Relaxed structures from a DFT study of a free-standing (111) film of 3 cation layers cut from polar orthorhombic (Pca21) Hf0.5Zr0.5O2; polar axis c, Hf and Zr in alternate planes, with 4 × (O replaced by 2 F) on each face per 45 Å² cell

They can include metastable forms, forms that only their symmetry keeps from distorting, and reference structures, such as a clean host or a free molecule. Many lattices were held, and may come from another functional. Learned potentials proposed many of the starting structures, and made any amorphous part.

A film (16 F, 6 Hf, 16 O and 6 Zr atoms), relaxed in r2SCAN+rVV10:
44
Lattice="7.1419 0 0 3.5415 6.3552 0 0 0 24.5" pbc="T T F"
F 3.436 4.723 6.979
F 5.979 1.765 7.753
F 5.887 4.641 7.9
F 8.203 3.294 8.116
F 1.108 0.375 8.325
F 8.646 5.776 8.426
O 3.664 2.656 8.847
Zr 3.718 4.82 8.836
Hf 5.195 1.318 9.432
Zr 1.928 1.872 9.382
Hf 7.106 4.637 9.455
O 3.397 0.288 9.963
F 6.924 2.568 9.982
F 9.166 4.025 10.139
O 5.19 4.47 10.203
O 6.626 0.059 10.357
O 1.798 1.793 11.37
O 4.743 1.978 11.397
O 7.311 4.571 11.656
Zr 5.394 3.781 12.231
Hf 7.071 0.213 12.342
Zr 3.481 0.548 12.313
O 3.37 4.429 12.414
Hf 8.818 3.438 12.624
O 5.327 5.891 12.556
O 6.917 2.22 12.985
O 8.755 6.265 13.216
O 2.854 1.977 13.741
O 5.43 3.856 14.297
O 8.149 3.956 14.448
O 0.242 0.165 14.666
F 6.694 6.13 14.877
Zr 6.744 2.43 15.041
Zr 9.002 5.626 15.33
F 3.288 3.922 15.458
O 5.105 1.317 15.615
Hf 4.995 5.22 15.792
Hf 3.171 1.815 15.867
F 8.311 2.257 16.335
F 6.028 3.7 16.673
F 8.066 5.251 16.945
F 2.344 0.265 16.999
F 3.44 5.703 16.977
F 3.651 2.613 17.521

A film (16 F, 6 Hf, 16 O and 6 Zr atoms), relaxed in r2SCAN+rVV10:
44
Lattice="7.1419 0 0 3.5415 6.3552 0 0 0 24.5" pbc="T T F"
F 3.467 4.574 7.001
F 5.816 1.887 7.589
F 6.122 4.9 7.644
F 8.176 3.177 7.875
F 0.871 0.384 8.222
F 8.668 5.765 8.24
F 3.632 2.538 8.523
Zr 3.568 4.826 8.864
Zr 1.828 1.832 9.248
Hf 7.138 4.585 9.242
Hf 5.234 1.251 9.289
O 3.382 0.294 9.775
F 6.894 2.518 9.775
O 5.168 4.369 9.948
O 9.16 3.831 9.99
O 6.54 0.034 10.249
O 4.713 2.006 11.145
O 1.587 1.632 11.198
O 7.222 4.562 11.46
Zr 3.514 0.479 12.075
Zr 5.354 3.77 12.128
Hf 7.141 0.294 12.246
Hf 8.833 3.478 12.206
O 3.402 4.473 12.235
O 5.35 5.845 12.413
O 6.92 2.375 12.888
O 8.773 6.142 12.897
O 2.965 2.066 13.246
O 5.186 3.825 14.289
O 0.193 0.295 14.358
O 8.584 3.812 14.422
F 6.825 6.006 14.489
F 5 1.496 14.696
Zr 6.939 2.488 14.999
Hf 3.403 2.879 15.12
Zr 8.993 5.82 15.121
F 1.8 1.591 15.679
Hf 5.151 5.658 15.678
O 3.362 4.715 15.941
F 6.445 3.971 16.329
F 6.564 1.188 16.483
F 7.972 5.933 16.716
F 3.986 2.283 16.82
F 5.238 6.042 17.499

A film (16 F, 6 Hf, 16 O and 6 Zr atoms), relaxed in r2SCAN+rVV10:
44
Lattice="7.1419 0 0 3.5415 6.3552 0 0 0 26" pbc="T T F"
F 3.521 4.424 7.021
F 5.797 1.842 7.707
F 8.206 3.059 8.208
F 5.824 4.635 8.29
O 8.824 5.627 8.68
F 3.727 2.446 8.808
Zr 3.56 4.741 8.867
O 0.433 0.366 9.097
Hf 5.369 1.164 9.423
Zr 1.846 1.674 9.612
Hf 7.376 4.558 9.579
O 3.41 0.231 10.026
F 6.763 2.581 10.136
O 2.101 3.677 10.328
F 4.973 4.52 10.511
F 6.07 0.03 11.1
O 4.549 2.077 11.428
O 1.552 1.456 11.581
O 7.306 4.546 11.718
Zr 3.609 0.396 12.256
Hf 8.838 3.361 12.55
Zr 5.352 3.678 12.557
O 3.372 4.443 12.721
Hf 0.11 0.168 12.871
O 5.502 5.752 12.903
O 6.883 2.22 13.176
O 5.145 0.033 13.49
F 2.938 1.947 13.59
O 8.271 3.91 14.442
O 5.342 3.721 14.601
O 0.329 0.234 14.891
Zr 6.89 2.362 15.305
Zr 8.467 5.701 15.472
O 6.561 6.297 15.528
O 5.267 1.373 15.973
Hf 4.95 5.116 16.075
F 1.617 2.208 16.426
F 2.917 5.073 16.599
F 6.735 3.95 16.682
Hf 3.419 1.437 17.138
F 4.294 3.333 17.111
F 7.969 6.095 17.605
F 5.291 6.29 17.669
F 3.245 1.768 18.979
